Relaxed structures: amorphous Si57H43 at 1.790 g/cm³

A learned potential made each cell by melting and quenching, and DFT then relaxed it at 0 K.

A cell of the glass, at a fixed density (H62Si82), relaxed in r2SCAN+rVV10:
144
Lattice="12.9948 0 0 0 12.9948 0 0 0 12.9948" pbc="T T T"
Si 7.632 6.436 0.169
Si 6.398 8.421 0.238
Si 4.839 12.017 0.191
H 2.427 1.052 0.387
Si 6.541 4.331 0.438
H 4.539 2.214 0.535
H 8.712 10.79 0.46
Si 3.28 10.346 0.575
Si 0.281 3.365 0.694
Si 10.77 8.948 0.705
Si 12.397 1.212 0.8
Si 9.881 6.761 0.806
H 0.535 0.281 1.018
H 1.702 6.317 1.032
H 3.746 7.326 1.125
H 1.686 3.307 1.172
H 5.262 4.559 1.172
Si 8.419 12.012 1.261
Si 7.581 2.434 1.425
H 12.5 4.307 1.542
Si 0.856 7.395 1.603
H 10.321 6.021 2.006
Si 6.27 11.872 2.039
H 10.236 4.004 2.181
H 12.711 6.721 2.311
Si 6.1 9.47 2.333
H 1.085 11.549 2.458
Si 11.052 1.055 2.619
H 2.134 5.034 2.565
H 2.862 1.272 2.701
Si 9.491 2.832 2.726
Si 3.812 9.806 2.799
Si 6.172 1.112 2.92
Si 11.217 10.006 2.887
H 7.01 5.341 2.991
H 4.782 6.277 3
Si 9.979 12.025 2.976
Si 1.895 8.644 3.307
Si 0.449 10.62 3.451
Si 3.972 1.52 3.675
H 9.659 5.931 3.838
Si 6.004 6.067 3.832
Si 1.944 4.836 4.021
H 8.44 8.086 3.957
Si 6.956 8.209 4.107
Si 12.32 1.33 4.491
Si 4.52 10.837 4.781
Si 7.3 1.25 4.945
Si 0.243 3.429 4.911
Si 11.104 8.658 4.891
Si 8.907 2.962 4.977
Si 3.542 3.436 4.982
Si 1.925 7.031 5.002
Si 9.108 12.751 4.999
Si 10.216 6.453 5.105
Si 0.156 12.205 5.344
H 8.683 4.334 5.509
Si 4.007 12.989 5.466
Si 5.441 4.632 5.614
Si 6.508 9.859 5.676
Si 10.475 1.496 5.864
H 6.586 3.735 5.863
H 0.032 5.986 5.882
Si 11.881 5.024 5.969
Si 0.155 8.24 5.971
H 9.115 6.51 6.096
Si 8.416 11.03 6.301
Si 1.846 2.596 6.443
Si 1.947 0.19 6.599
Si 1.396 10.161 6.591
Si 5.798 0.869 6.684
Si 3.663 9.761 6.673
Si 3.375 7.459 6.792
Si 10.391 9.887 6.796
H 10.743 1.627 7.321
H 7.915 7.378 7.29
H 12.621 7.695 7.27
Si 5.06 5.988 7.436
Si 11.817 11.72 7.36
Si 6.955 12.155 7.721
H 4.199 3.079 7.754
H 1.749 3.304 7.752
H 9.302 3.507 7.946
H 10.234 8.894 7.893
Si 5.678 10.162 7.903
H 6.912 3.315 7.986
Si 12.048 4.635 8.246
H 12.159 3.15 8.296
Si 7.021 6.852 8.35
Si 1.005 11.72 8.275
H 4.426 5.267 8.585
Si 8.156 2.903 8.677
Si 2.133 7.315 8.767
Si 8.319 0.568 8.999
H 10.846 5.066 9.014
H 1.192 8.464 8.966
Si 10.559 12.885 9.011
H 7.7 5.748 9.082
H 1.175 0.929 9.198
H 3.898 1.173 9.163
Si 4.069 2.656 9.162
H 9.364 7.479 9.337
Si 0.959 5.41 9.394
H 11.693 7.96 9.633
Si 6.287 8.65 9.607
H 5.301 3.036 9.894
H 3.144 7.427 9.852
H 3.071 10.042 9.949
H 8.132 3.489 10.049
H 10.679 3.011 10.073
Si 11.402 1.729 10.232
Si 2.209 3.611 10.241
H 4.994 8.222 10.21
H 5.184 11.46 10.167
Si 2.104 11.118 10.314
Si 0.743 1.779 10.35
Si 10.411 7.735 10.362
H 2.928 12.325 10.613
H 0.432 5.967 10.675
H 12.254 11.133 10.932
Si 10.83 11.595 10.979
Si 7.302 0.559 11.073
H 6.282 1.647 11.051
Si 6.12 11.606 11.326
H 3.77 1.385 11.417
H 9.674 4.76 11.381
Si 7.359 9.632 11.467
H 1.051 0.948 11.553
H 2.641 4.009 11.617
H 12.944 7.78 11.645
Si 9.729 9.627 11.644
H 7.823 6.417 11.669
H 11.969 5.345 11.805
Si 10.589 5.866 11.784
H 3.505 7.594 11.758
H 6.17 3.954 12.035
Si 10.813 0.653 12.195
H 0.279 3.882 12.301
Si 1.233 10.571 12.449
Si 8.605 0.914 12.937
Si 3.815 1.095 12.871
Si 12.949 8.644 12.862
H 0.485 11.748 12.94
Si 4.103 8.212 12.973

A cell of the glass, at a fixed density (H62Si82), relaxed in r2SCAN+rVV10:
144
Lattice="12.9948 0 0 0 12.9948 0 0 0 12.9948" pbc="T T T"
Si 12.428 6.958 0.017
Si 4.434 9.869 0.034
H 1.763 4.654 0.076
Si 3.11 5.289 0.086
H 7.488 3.171 0.155
H 4.12 4.211 0.231
Si 3.623 0.866 0.35
Si 7.33 12.57 0.465
H 12.923 0.489 0.656
Si 8.064 7.188 0.802
H 2.345 0.38 0.942
Si 11.469 8.869 0.955
H 5.508 5.625 1.077
Si 9.059 11.075 1.12
H 11.254 2.417 1.178
Si 12.35 12.228 1.227
Si 9.975 1.653 1.313
H 4.242 1.83 1.308
H 3.122 6.196 1.26
Si 8.275 3.242 1.43
Si 9.357 5.327 1.375
H 0.634 2.919 1.499
H 7.104 0.345 1.742
Si 6.021 6.824 1.797
H 0.456 11.442 1.846
Si 9.298 8.825 1.854
Si 4.54 8.632 2.015
H 12.383 9.202 2.099
Si 12.877 6.042 2.151
Si 10.373 12.627 2.436
H 7.285 2.968 2.493
Si 0.686 3.891 2.624
H 3.204 8.278 2.573
H 6.437 11.009 2.574
H 0.786 7.009 2.836
H 2.096 3.983 3.089
Si 10.748 5.929 3.17
Si 5.904 9.884 3.385
H 1.025 12.817 3.39
H 7.226 4.56 3.511
H 7.028 8.98 3.746
H 9.296 3.238 3.753
Si 6.644 5.882 3.837
H 5.186 12.683 3.85
H 12.013 1.586 3.87
H 8.181 10.878 3.881
Si 9.763 7.879 3.954
H 2.944 2.436 4.296
Si 12.29 2.989 4.31
H 3.572 5.039 4.296
H 7.215 2.357 4.408
H 3.062 10.349 4.471
H 11.735 10.292 4.487
Si 10.223 4.089 4.554
H 5.335 10.418 4.641
H 1.934 7.418 4.723
Si 10.147 12.907 4.739
H 4.046 8.423 4.865
Si 1.227 12.8 4.864
H 9.536 1.252 4.983
H 0.424 5.575 4.972
Si 4.76 5.475 5.088
Si 4.985 0.238 5.222
H 12.595 7.798 5.238
Si 10.65 9.566 5.229
Si 8.818 11.048 5.213
Si 2.932 1.325 5.284
Si 8.163 6.887 5.314
H 0.945 9.716 5.395
Si 0.772 6.925 5.505
Si 2.042 10.712 5.495
H 0.03 2.87 5.615
Si 6.501 1.961 5.651
H 1.964 4.086 5.975
Si 4.557 7.604 5.998
Si 12.166 12.897 5.953
Si 9.114 4.997 6.476
H 7.536 1.522 6.633
H 2.808 1.899 6.645
Si 5.541 3.885 6.56
Si 6.716 8.163 6.637
H 9.482 0.396 6.883
H 10.794 2.635 6.948
H 12.073 5.487 6.85
Si 7.219 10.467 6.851
H 12.245 11.745 6.903
Si 5.209 11.792 7.069
Si 11.877 1.714 7.386
Si 1.905 4.318 7.446
Si 11.421 9.243 7.413
H 12.912 9.367 7.454
Si 3.173 10.526 7.564
Si 1.429 6.687 7.741
Si 10.939 5.389 7.836
Si 7.24 4.71 7.919
Si 3.359 8.147 7.921
Si 4.015 3.943 8.259
Si 9.703 12.933 8.271
H 3.037 0.983 8.452
H 10.951 1.011 8.616
Si 0.609 2.682 8.607
Si 6.828 6.935 8.653
H 4.419 5.277 8.813
Si 10.797 7.485 8.827
Si 10.51 10.852 8.791
Si 5.562 0.372 8.857
Si 8.319 10.077 8.871
Si 7.786 0.247 9.547
Si 2.032 0.837 9.562
Si 12.277 4.393 9.563
Si 12.911 6.715 9.564
Si 2.543 11.408 9.679
Si 4.891 2.454 9.774
Si 4.756 7.565 9.757
Si 8.646 7.951 9.79
H 9.756 2.601 9.881
Si 6.852 3.722 10.082
H 2.477 5.361 10.174
Si 4.852 11.796 10.441
Si 7.185 11.178 10.539
Si 8.495 2.211 10.583
H 12.255 12.582 10.589
Si 11.852 11.134 10.677
H 6.681 4.856 11.046
Si 3.06 6.44 11.046
Si 0.978 10.108 10.985
Si 3.185 1.951 11.297
H 9.867 5.84 11.286
Si 1.033 7.703 11.342
H 2.412 3.211 11.489
H 11.299 2.219 11.634
Si 5.79 8.626 11.591
H 9.85 12.865 11.585
Si 11.854 3.593 11.674
Si 8.044 9.307 11.746
H 5.759 7.265 12.242
H 0.214 3.508 12.282
H 8.077 6.974 12.311
H 1.165 10.715 12.345
Si 9.014 0.848 12.362
Si 10.699 5.423 12.464
H 3.034 9.795 12.532
Si 11.044 10.876 12.832
Si 5.086 12.125 12.753

A cell of the glass, at a fixed density (H62Si82), relaxed in r2SCAN+rVV10:
144
Lattice="12.9948 0 0 0 12.9948 0 0 0 12.9948" pbc="T T T"
H 0.945 3.905 0
Si 6.565 5.919 0.155
H 8.629 1.5 0.32
H 12.636 0.013 0.368
Si 7.345 2.257 0.38
H 4.119 1.516 0.613
Si 3.336 7.862 0.68
H 10.836 4.519 0.796
Si 11.083 9.883 0.772
Si 11.765 1.11 0.89
H 3.825 4.689 0.862
Si 2.694 1.476 1.046
Si 2.294 12.16 1.299
H 12.655 2.2 1.387
Si 10.642 7.639 1.397
Si 7.272 8.686 1.406
Si 4.507 11.477 1.352
H 12.904 5.367 1.477
Si 4.985 9.22 1.64
H 9.892 2.573 1.76
Si 1.297 8.22 1.816
Si 10.335 3.952 2.07
Si 12.618 6.631 2.208
H 7.417 11.702 2.313
Si 7.03 6.488 2.385
H 5.211 12.277 2.394
H 9.641 7.639 2.509
Si 8.184 10.467 2.643
Si 7.127 2.894 2.726
H 2.417 4.146 2.741
Si 10.466 10.931 2.711
Si 10.856 0.203 2.797
H 3.909 6.156 2.894
Si 2.882 2.754 3
H 11.448 3.826 3.054
Si 8.503 4.87 3.198
H 7.904 1.768 3.326
H 9.763 0.928 3.5
Si 1.463 11.784 3.454
Si 5.081 6.535 3.749
Si 5.056 2.574 3.814
Si 5.145 8.844 3.891
Si 1.447 9.434 3.934
H 2.107 2.218 4.149
H 6.356 12.61 4.117
Si 12.718 0.189 4.183
H 0.235 1.565 4.399
Si 11.942 6.433 4.439
Si 7.293 9.527 4.562
Si 5.236 0.405 4.691
Si 11.071 10.168 4.81
H 1.762 6.762 4.915
Si 9.692 5.934 5.031
Si 3.275 12.121 4.952
H 12.674 5.342 5.146
H 1.756 4.364 5.192
Si 12.662 8.542 5.218
Si 3.504 9.788 5.185
H 9.744 9.736 5.329
H 8.173 2.833 5.498
Si 8.35 7.736 5.611
Si 2.189 5.646 5.813
Si 4.549 5.687 5.853
Si 5.139 3.452 5.989
Si 11.737 12.096 5.971
H 5.665 0.702 6.094
H 2.649 12.642 6.206
H 7.22 7.005 6.27
H 12.345 2.648 6.432
H 10.541 12.846 6.45
Si 6.758 10.485 6.597
H 6.564 11.955 6.644
Si 7.361 3.246 6.68
H 1.522 1.627 6.792
H 4.147 2.724 6.833
H 9.135 8.311 6.829
H 7.731 4.672 6.947
Si 4.784 9.354 7.141
H 12.644 11.81 7.106
Si 10.207 5.305 7.293
H 11.662 5.618 7.432
H 1.597 10.838 7.418
Si 0.276 2.093 7.457
H 10.123 3.826 7.476
Si 12.639 8.863 7.527
H 9.852 10.56 7.453
Si 5.118 7.068 7.641
H 7.736 10.166 7.665
H 4.152 0.858 7.829
Si 10.523 9.305 7.867
H 9.36 1.197 7.979
H 12.606 0.939 8.115
Si 1.465 5.721 8.062
Si 8.231 2.034 8.482
Si 1.948 10.617 8.85
Si 4.73 0.048 8.927
Si 4.252 10.792 8.882
Si 0.768 3.73 9.014
Si 3.322 6.695 9.092
H 5.875 3.337 9.155
Si 9.135 6.302 9.202
Si 6.742 6.397 9.178
Si 0.121 7.321 9.197
H 11.096 11.939 9.153
H 8.817 3.044 9.41
H 7.376 9.075 9.387
H 8.834 11.14 9.375
Si 6.827 0.683 9.735
H 3.356 2.24 9.805
H 12.525 4.044 9.787
Si 2.035 8.498 9.848
Si 10.049 8.452 9.936
H 7.573 12.411 9.919
H 3.866 0.27 10.126
Si 5.963 4.434 10.177
H 1.634 0.405 10.311
Si 0.972 12.064 10.413
Si 2.508 3.258 10.469
Si 6.606 8.356 10.457
Si 11.659 12.391 10.456
H 11.367 0.858 10.551
Si 8.909 10.348 10.625
Si 3.829 5.145 10.776
Si 5.007 10.027 10.947
H 10.595 3.91 11
Si 9.507 4.919 11.129
Si 11.947 7.802 11.238
H 7.576 10.38 11.255
H 4.75 1.906 11.63
Si 3.022 9.229 11.826
Si 5.966 1.088 11.864
H 0.272 1.843 11.964
Si 7.461 4.128 11.97
Si 10.315 11.37 12.111
Si 10.022 6.824 12.337
Si 7.804 7.752 12.338
Si 1.453 2.624 12.418
Si 1.59 10.98 12.384
Si 5.68 11.816 12.398
H 10.919 1.632 12.789
H 9.604 12.469 12.838
H 7.066 11.536 12.886
Si 4.233 5.822 12.965
Si 0.131 9.281 12.981

A cell of the glass, at a fixed density (H62Si82), relaxed in r2SCAN+rVV10:
144
Lattice="12.9948 0 0 0 12.9948 0 0 0 12.9948" pbc="T T T"
H 11.397 1.017 0.006
H 1.745 2.065 0.162
Si 2.504 6.167 0.206
H 2.57 12.17 0.276
Si 9.941 4.217 0.465
H 6.835 10.321 0.623
H 3.943 1.589 0.669
H 9.308 10.597 0.699
Si 6.334 5.493 0.795
Si 0.205 6.158 0.767
Si 10.782 10.821 0.823
Si 4.107 4.655 1.074
Si 7.594 7.454 1.074
Si 1.626 9.546 1.05
H 3.109 9.598 1.058
Si 11.158 0.123 1.186
H 4.517 10.821 1.221
Si 5.257 12.085 1.419
H 7.094 4.465 1.579
H 1.27 8.233 1.66
H 1.281 0.947 1.784
H 4.321 0.103 1.964
Si 7.81 1.813 2.069
H 3.782 7.301 2.197
Si 0.17 0.191 2.431
H 6.333 11.851 2.422
H 10.301 7.267 2.454
Si 9.153 3.635 2.643
H 1.614 4.039 2.562
Si 9.307 0.102 2.673
H 8.772 9.769 2.798
Si 0.74 10.942 2.758
H 6.611 1.643 2.929
Si 11.578 10.098 2.913
Si 7.756 8.708 3.031
Si 3.011 3.906 3.081
Si 0.082 6.36 3.064
H 6.451 9.399 3.237
H 3.203 2.455 3.343
Si 11.357 7.841 3.357
H 1.403 6.873 3.519
H 5.712 7.135 3.615
Si 4.222 7.187 3.613
H 12.763 5.094 3.782
H 3.55 11.414 3.836
Si 10.204 1.918 3.869
H 10.852 10.811 4.011
Si 12.452 1.492 4.239
H 5.451 2.747 4.151
H 0.31 2.727 4.258
Si 8.909 5.146 4.44
Si 2.348 10.745 4.442
H 10.388 5.247 4.64
H 4.453 0.638 4.675
H 6.3 4.898 4.948
Si 3.335 5.431 4.886
Si 8.255 7.407 4.873
Si 5.467 1.621 5.12
Si 3.242 8.696 5.05
H 6.824 1.013 5.155
H 9.592 2.114 5.229
H 2.487 1.997 5.544
Si 10.454 7.783 5.468
H 8.451 4.318 5.595
H 0.57 6.974 5.848
Si 5.283 4.914 6.041
H 8.906 0.048 6.229
H 10.933 6.561 6.185
Si 2.021 7.026 6.191
H 12.637 9.939 6.256
H 5.55 12.54 6.415
Si 12.577 1.064 6.528
Si 4.937 9.334 6.519
Si 2.398 11.826 6.514
Si 1.897 1.077 6.554
Si 6.969 8.176 6.655
Si 11.351 9.413 6.815
H 11.963 2.332 7.022
Si 5.27 2.848 7.098
Si 4.652 11.562 7.07
H 1.005 3.591 7.165
H 7.383 11.443 7.248
H 7.859 9.012 7.511
Si 8.567 12.312 7.481
H 8.806 6.813 7.629
Si 6.051 6.346 7.707
H 6.568 2.728 7.842
H 4.342 8.884 7.832
H 2.53 1.396 7.873
H 12.576 6.76 7.947
H 11.584 4.241 7.951
Si 10.358 10.988 8.156
Si 12.107 12.527 8.242
H 7.017 5.459 8.435
Si 11.673 7.828 8.461
Si 1.385 3.617 8.607
Si 2.186 7.296 8.574
Si 1.291 11.492 8.573
Si 3.72 3.105 8.812
Si 9.683 6.598 8.807
Si 10.621 4.54 9.054
Si 4.428 6.955 9.238
Si 8.198 0.666 9.376
Si 4.857 11.543 9.385
H 7.147 9.494 9.566
Si 9.579 2.557 9.748
Si 1.074 5.602 9.727
H 12.282 8.359 9.71
Si 1.789 9.406 9.657
H 1.362 0.9 9.863
Si 11.39 1.048 9.942
H 5.263 10.198 9.858
H 3.221 9.692 9.956
Si 2.866 12.558 10.101
Si 0.467 2.061 10.152
Si 4.328 4.863 10.179
H 4.907 7.986 10.201
Si 6.059 0.278 10.284
Si 4.131 1.596 10.539
Si 9.988 10.428 10.454
H 5.826 4.526 10.753
Si 11.995 5.451 10.814
Si 8.475 6.916 10.773
Si 7.974 9.2 10.767
Si 9.734 12.71 10.94
Si 2.405 4.789 11.431
Si 7.198 5.124 11.57
Si 8.553 3.19 11.808
Si 0.894 9.891 11.821
Si 11.603 9.623 11.973
Si 1.726 12.058 12.046
H 0.597 0.025 12.2
Si 1.101 2.966 12.17
H 9.39 0.184 12.302
Si 11.63 7.295 12.334
H 5.281 8.943 12.387
Si 6.483 12.795 12.526
H 7.728 11.992 12.589
Si 6.722 9.15 12.724
Si 4.563 2.606 12.769
Si 12.252 4.229 12.827
H 3.109 7.478 12.83
Si 9.486 6.54 12.933
Si 6.877 2.025 12.97

A cell of the glass, at a fixed density (H62Si83), relaxed in r2SCAN+rVV10:
145
Lattice="13.0461 0 0 0 13.0461 0 0 0 13.0461" pbc="T T T"
Si 9.782 8.719 0.117
Si 5.461 11.572 0.156
Si 10.431 4.444 0.436
Si 12.006 0.874 0.65
Si 12.554 5.323 0.622
H 2.062 12.602 0.565
H 3.394 2.042 0.799
Si 8.341 1.008 0.954
H 2.574 5.929 0.974
H 0.854 9.131 1.047
Si 5.94 7.208 1.115
H 7.174 1.825 1.395
Si 7.029 5.166 1.444
H 9.347 6.793 1.49
Si 11.238 11.99 1.651
H 3.7 9.802 1.826
Si 0.362 2.256 1.887
H 6.305 3.939 1.853
Si 2.317 12.581 2.047
Si 2.635 1.869 2.083
Si 9.193 5.433 2.112
H 5.293 8.06 2.141
Si 4.199 11.181 2.1
Si 2.349 5.798 2.443
Si 10.289 8.699 2.4
Si 0.872 9.215 2.539
H 8.932 3.09 2.6
H 10.756 10.119 2.611
Si 9.408 12.985 2.738
Si 0.047 5.618 2.821
Si 0.304 11.51 2.854
H 4.79 3.915 2.961
H 6.233 9.618 3.195
Si 3.345 3.808 3.31
Si 12.242 7.747 3.289
Si 2.589 7.89 3.458
H 7.295 8.183 3.508
Si 9.307 2.083 3.644
H 3.956 8.45 3.657
Si 0.072 3.529 3.848
Si 5.715 10.869 3.819
Si 8.674 8.335 4.036
Si 7.687 12.089 4.086
H 6.114 1.857 4.317
Si 9.312 6.096 4.333
H 10.275 10.758 4.481
H 4.008 0.744 4.633
Si 7.429 1.301 4.753
Si 11.162 2.785 4.774
Si 0.015 12.112 5.108
Si 8.981 10.421 5.174
H 7.299 3.77 5.333
Si 3.386 4.067 5.616
H 12.31 5.32 5.626
Si 1.748 7.829 5.62
Si 7.78 5.103 5.769
Si 12.443 8.143 5.766
H 5.732 8.599 5.846
H 10.72 3.646 5.926
Si 11.062 6.093 5.866
Si 5.119 9.956 5.939
Si 11.819 0.922 5.961
H 4.825 3.848 6.02
Si 3.704 0.554 6.083
H 6.616 5.986 6.055
Si 2.826 9.772 6.382
Si 12.138 10.386 6.412
Si 2.018 11.973 6.378
H 4.405 6.835 6.508
Si 3.07 6.167 6.582
Si 2.498 2.405 6.933
Si 7.766 1.231 7.007
Si 10.017 10.954 7.177
Si 9.935 0.24 7.275
Si 9.439 5.234 7.402
Si 5.647 0.268 7.466
Si 0.33 1.717 7.524
H 0.38 4.741 7.475
H 0.015 10.319 7.593
H 7.817 2.561 7.682
H 6.25 8.122 7.785
H 9.858 3.928 7.986
H 2.801 5.89 8.014
Si 5.751 11.062 7.958
Si 12.256 7.618 8.227
H 3.116 2.676 8.275
Si 1.134 12.79 8.421
H 12.732 2.583 8.55
Si 2.85 9.329 8.629
H 10.346 0.635 8.656
H 5.149 0.94 8.685
Si 12.876 5.407 8.688
H 3.571 8.045 8.904
H 0.01 11.972 8.956
Si 8.71 6.564 9.137
Si 6.529 7.409 9.055
H 11.686 4.654 9.175
H 5.599 6.249 9.161
Si 9.624 10.281 9.315
H 7.259 4.024 9.404
Si 0.722 8.998 9.412
Si 10.391 8.079 9.582
Si 7.359 10.721 9.613
Si 4.058 10.986 9.647
H 5.684 2.528 9.902
H 2.528 6.327 9.984
H 3.576 1.039 10.104
Si 2.757 12.852 10.08
H 8.726 0.384 10.174
H 1.564 2.374 10.293
Si 8.233 4.653 10.337
Si 1.351 5.54 10.426
H 1.196 7.991 10.423
H 9.377 3.733 10.522
H 11.059 12.975 10.571
Si 7.443 12.833 10.656
Si 6.563 8.899 10.867
Si 10.862 11.534 10.864
Si 6.205 1.755 11.051
Si 12.695 10.179 11.107
Si 2.042 3.447 11.205
H 3.509 3.346 11.378
H 4.084 6.665 11.41
H 2.127 12.68 11.421
H 10.074 2.018 11.52
Si 11.509 8.225 11.645
Si 4.692 9.984 11.644
H 7.307 2.553 11.674
H 12.479 3.001 11.951
H 5.145 1.657 12.077
Si 0.236 6.79 12.086
H 0.647 10.577 12.146
Si 7.185 5.536 12.188
H 3.557 9.188 12.207
H 9.843 5.221 12.338
H 12.811 0.492 12.491
Si 4.917 6.013 12.452
Si 7.651 7.819 12.638
H 1.291 7.645 12.704
H 4.872 12.849 12.706
Si 0.515 3.406 12.931
Si 9.854 11.054 12.93
Si 7.745 12.15 12.854
Si 10.151 2.147 13.004
H 4.238 4.798 12.975

A cell of the glass, at a fixed density (H62Si82), relaxed in r2SCAN+rVV10:
144
Lattice="12.9948 0 0 0 12.9948 0 0 0 12.9948" pbc="T T T"
H 9.21 8.391 0.05
H 5.536 11.852 0.127
H 10.507 6.244 0.206
H 3.411 6.821 0.264
Si 5.773 2.946 0.482
H 7.669 10.186 0.526
Si 2.523 11.128 0.535
Si 3.507 2.246 0.597
H 11.28 4 0.591
Si 0.028 1.787 0.825
H 3.336 12.332 0.836
H 11.595 12.265 0.843
H 0.737 0.467 0.995
Si 0.7 8.085 1.239
H 9.155 11.993 1.221
Si 9.211 0.485 1.263
Si 10.932 5.28 1.259
Si 3.027 7.606 1.475
H 3.947 8.769 1.584
Si 1.723 3.156 1.769
H 2.189 10.455 1.804
H 7.296 7.62 1.897
H 0.258 9.333 1.922
H 7.99 0.937 1.998
Si 7.208 6.131 2.006
Si 11.119 1.429 2.206
H 10.548 2.78 2.435
Si 12.699 6.288 2.393
H 5.626 11.939 2.53
Si 2.933 1.404 2.731
Si 6.12 3.046 2.78
Si 9.19 5.135 2.823
H 0.966 11.739 3.06
Si 1.428 4.91 3.167
Si 5.508 5.233 3.327
Si 3.371 6.16 3.26
H 10.013 8.414 3.271
H 11.979 6.859 3.567
Si 1.282 0.072 3.663
H 8.508 11.121 3.655
Si 8.172 3.258 3.819
Si 5.688 12.426 3.943
Si 4.875 1.599 4.02
H 9.712 5.912 3.985
H 11.237 3.873 4.125
H 1.228 7.46 4.117
H 5.159 7.884 4.077
H 6.31 9.911 4.1
H 3.244 10.668 4.118
H 0.796 9.804 4.218
Si 12.171 0.924 4.271
H 3.326 6.853 4.579
Si 8.729 1.161 4.748
Si 9.891 8.616 4.745
Si 7.857 11.985 4.672
H 5.849 5.38 4.766
H 12.11 10.928 4.757
Si 0.822 8.563 5.024
Si 5.935 8.765 4.985
H 9.841 10.076 4.982
H 7.762 3.902 5.115
Si 11.927 3.09 5.201
H 7.823 6.27 5.245
Si 3.968 11.471 5.166
Si 1.076 3.988 5.261
H 9.969 1.216 5.555
Si 7.927 7.705 5.621
Si 11.99 12.053 5.725
Si 2.285 12.956 5.741
H 7.747 1.459 5.985
Si 11.751 8.02 6.016
Si 2.359 2.28 6.23
Si 4.669 2.497 6.192
H 5.293 3.848 6.219
H 1.203 5.114 6.243
H 11.777 6.564 6.342
H 5.068 6.52 6.6
Si 4.429 9.699 6.589
H 9.541 4.523 6.785
Si 2.323 8.677 6.788
Si 8.234 11.453 7.015
Si 10.583 3.496 7.103
H 2.535 7.249 7.173
Si 0.815 12.07 7.267
Si 10.557 11.43 7.411
H 3.529 4.618 7.527
Si 7.827 0.702 7.561
Si 7.673 7.717 7.912
Si 5.602 1.26 7.965
Si 5.658 6.489 7.971
Si 11.685 9.385 7.958
H 12.687 5.574 8.144
H 4.843 12.976 8.115
Si 1.098 2.715 8.177
H 5.995 5.075 8.283
Si 0.997 9.912 8.322
Si 9.684 1.761 8.369
Si 12.293 4.18 8.486
H 8.757 6.965 8.594
Si 2.702 4.353 8.738
Si 7.378 9.935 8.675
H 1.105 7.15 8.916
Si 4.99 9.836 8.883
Si 11.117 0.049 9.04
Si 0.457 0.615 9.067
H 6.875 3.519 9.39
Si 4.298 7.536 9.558
Si 2.111 6.375 9.701
H 9.491 2.774 9.763
Si 5.894 2.525 9.904
H 7.729 5.289 10.016
H 10.187 7.366 9.975
Si 10.642 8.782 9.956
Si 4.128 11.524 10.319
Si 3.88 3.508 10.51
Si 8.912 10.294 10.517
Si 2.16 12.884 10.512
Si 1.395 9.579 10.698
Si 12.139 4.015 10.828
H 5.056 7.187 10.794
Si 10.052 12.366 10.994
Si 9.877 3.387 11.279
H 11.671 8.586 11.252
H 7.023 11.522 11.294
Si 8.311 5.15 11.38
Si 2.488 1.941 11.536
Si 0.121 2.01 11.477
H 4.084 4.602 11.508
Si 0.639 5.806 11.49
H 9.085 6.396 11.613
Si 5.838 12.32 11.738
Si 6.711 1.495 11.838
Si 3.44 9.882 11.81
Si 0.171 8.035 11.945
Si 0.886 11.524 11.921
H 4.481 8.849 12.037
Si 9.049 1.262 12.055
H 6.979 8.354 12.1
H 5.511 6.03 12.423
Si 8.124 9.235 12.472
Si 11.65 11.554 12.534
H 1.306 5.287 12.728
H 11.315 10.138 12.886
Si 6.571 5.13 12.962
